Relaxed crystal structures

CaDyV2O6 (P21), relaxed in r2SCAN+U:
{"group": "P2_1", "cell": {"a": 5.288, "b": 5.485, "c": 7.58, "beta": 90.39}, "sites": [["Dy", "2a", 0.7358, 0.062, 0.0017], ["Ca", "2a", 0.7647, 0.9485, 0.5002], ["V", "2a", 0.2464, 0.0008, 0.7495], ["V", "2a", 0.2467, 0.0001, 0.2571], ["O", "2a", 0.8479, 0.4699, 0.9924], ["O", "2a", 0.6692, 0.5232, 0.512], ["O", "2a", 0.4567, 0.2937, 0.8059], ["O", "2a", 0.0573, 0.6971, 0.7124], ["O", "2a", 0.4508, 0.2939, 0.1921], ["O", "2a", 0.0514, 0.6996, 0.2891]]}

CaDyV2O6 (P-1), relaxed in r2SCAN+U:
{"group": "P-1", "cell": {"a": 5.289, "b": 5.491, "c": 7.566, "alpha": 90.31, "beta": 90.31, "gamma": 90.7}, "sites": [["Dy", "2i", 0.9886, 0.0596, 0.2504], ["Ca", "2i", 0.515, 0.5556, 0.2498], ["V", "1d", 0.5, 0, 0], ["V", "1g", 0, 0.5, 0.5], ["V", "1f", 0.5, 0, 0.5], ["V", "1c", 0, 0.5, 0], ["O", "2i", 0.0899, 0.468, 0.2492], ["O", "2i", 0.4019, 0.9737, 0.2501], ["O", "2i", 0.6958, 0.2773, 0.0509], ["O", "2i", 0.8053, 0.8042, 0.4535], ["O", "2i", 0.7196, 0.301, 0.4521], ["O", "2i", 0.8063, 0.8017, 0.047]]}

SrDyV2O6 (P-1), relaxed in r2SCAN+U:
{"group": "P-1", "cell": {"a": 5.405, "b": 5.493, "c": 7.66, "alpha": 90.27, "beta": 90.47, "gamma": 91.04}, "sites": [["Dy", "2i", 0.9947, 0.0481, 0.2505], ["Sr", "2i", 0.5083, 0.536, 0.2498], ["V", "1d", 0.5, 0, 0], ["V", "1g", 0, 0.5, 0.5], ["V", "1f", 0.5, 0, 0.5], ["V", "1c", 0, 0.5, 0], ["O", "2i", 0.0615, 0.461, 0.2491], ["O", "2i", 0.4086, 1, 0.2506], ["O", "2i", 0.708, 0.2673, 0.0353], ["O", "2i", 0.7994, 0.8023, 0.455], ["O", "2i", 0.7306, 0.2906, 0.4689], ["O", "2i", 0.8017, 0.7977, 0.0446]]}

Cr5V3O16 (P1), relaxed in r2SCAN+U:
{"group": "P1", "cell": {"a": 6.39, "b": 6.339, "c": 5.781, "alpha": 89.77, "beta": 90.2, "gamma": 90.04}, "sites": [["Cr", "1a", 0.2425, 0.2475, 0], ["Cr", "1a", 0.7558, 0.7477, 0.4976], ["Cr", "1a", 0.7454, 0.2378, 0.7496], ["Cr", "1a", 0.2427, 0.7452, 0.2479], ["Cr", "1a", 0.2424, 0.2475, 0.4954], ["V", "1a", 0.7713, 0.727, 0.9862], ["V", "1a", 0.7415, 0.2264, 0.2459], ["V", "1a", 0.2702, 0.751, 0.7363], ["O", "1a", 0.0481, 0.7432, 0.9926], ["O", "1a", 0.9374, 0.2441, 0.4863], ["O", "1a", 0.2465, 0.0471, 0.7483], ["O", "1a", 0.7462, 0.9406, 0.2393], ["O", "1a", 0.0547, 0.7461, 0.5107], ["O", "1a", 0.9405, 0.2443, 0.0114], ["O", "1a", 0.2441, 0.0474, 0.2476], ["O", "1a", 0.747, 0.9373, 0.7639], ["O", "1a", 0.2442, 0.4456, 0.2482], ["O", "1a", 0.7479, 0.546, 0.7584], ["O", "1a", 0.5493, 0.2444, 0.0114], ["O", "1a", 0.4465, 0.7465, 0.5059], ["O", "1a", 0.2465, 0.443, 0.7479], ["O", "1a", 0.7456, 0.5577, 0.2339], ["O", "1a", 0.5521, 0.2437, 0.4848], ["O", "1a", 0.433, 0.7449, 0.9851]]}

Cr3V2O10 (P1), relaxed in r2SCAN+U:
{"group": "P1", "cell": {"a": 7.343, "b": 6.323, "c": 7.035, "alpha": 90.04, "beta": 94.15, "gamma": 64.49}, "sites": [["Cr", "1a", 0.4, 0.8, 0.2], ["Cr", "1a", 0.5851, 0.2073, 0.8075], ["Cr", "1a", 0.1944, 0.4028, 0.0987], ["Cr", "1a", 0.5921, 0.205, 0.2943], ["Cr", "1a", 0.3947, 0.8037, 0.7133], ["Cr", "1a", 0.7921, 0.6037, 0.9102], ["V", "1a", -0.0157, 0.007, 0.9738], ["V", "1a", 0.7843, 0.636, 0.4157], ["V", "1a", 0.202, 0.4272, 0.5925], ["V", "1a", 0.0065, 0.0306, 0.4751], ["O", "1a", -0.0055, 0.3, 0.0025], ["O", "1a", -0.0052, 0.707, 0.0024], ["O", "1a", 0.3965, 0.1025, 0.1976], ["O", "1a", 0.3966, 0.5028, 0.1969], ["O", "1a", 0.5899, 0.5055, 0.8107], ["O", "1a", 0.5899, 0.9061, 0.8112], ["O", "1a", 0.8014, 0.9071, 0.4122], ["O", "1a", 0.804, 0.2954, 0.4085], ["O", "1a", 0.1867, 0.7139, 0.5963], ["O", "1a", 0.1848, 0.1036, 0.5955], ["O", "1a", 0.298, 0.3527, 0.8463], ["O", "1a", 0.0745, 0.4671, 0.3536], ["O", "1a", 0.7266, 0.137, 0.0619], ["O", "1a", 0.4578, 0.2733, 0.5404], ["O", "1a", 0.5293, 0.7378, 0.4676], ["O", "1a", 0.2595, 0.8708, 0.9473], ["O", "1a", 0.913, 0.5462, 0.654], ["O", "1a", 0.689, 0.6582, 0.1615], ["O", "1a", 0.1147, 0.9465, 0.2624], ["O", "1a", 0.8751, 0.0638, 0.7451]]}

NaV2O4 (Pmc21), relaxed in r2SCAN+U:
{"group": "Pmc2_1", "cell": {"a": 2.988, "b": 10.457, "c": 9.07}, "sites": [["Na", "2a", 0, 0.3987, 0.757], ["Na", "2b", 0.5, 0.0987, 0.2491], ["V", "2a", 0, 0.8543, 0.4264], ["V", "2a", 0, 0.3581, 0.4327], ["V", "2b", 0.5, 0.6423, 0.5856], ["V", "2b", 0.5, 0.1376, 0.5703], ["O", "2a", 0, 0.8955, 0.2097], ["O", "2a", 0, 0.2356, 0.1197], ["O", "2a", 0, 0.532, 0.524], ["O", "2a", 0, 0.1738, 0.4286], ["O", "2b", 0.5, 0.5999, 0.7865], ["O", "2b", 0.5, 0.2723, 0.8968], ["O", "2b", 0.5, 0.9705, 0.491], ["O", "2b", 0.5, 0.3163, 0.5782]]}
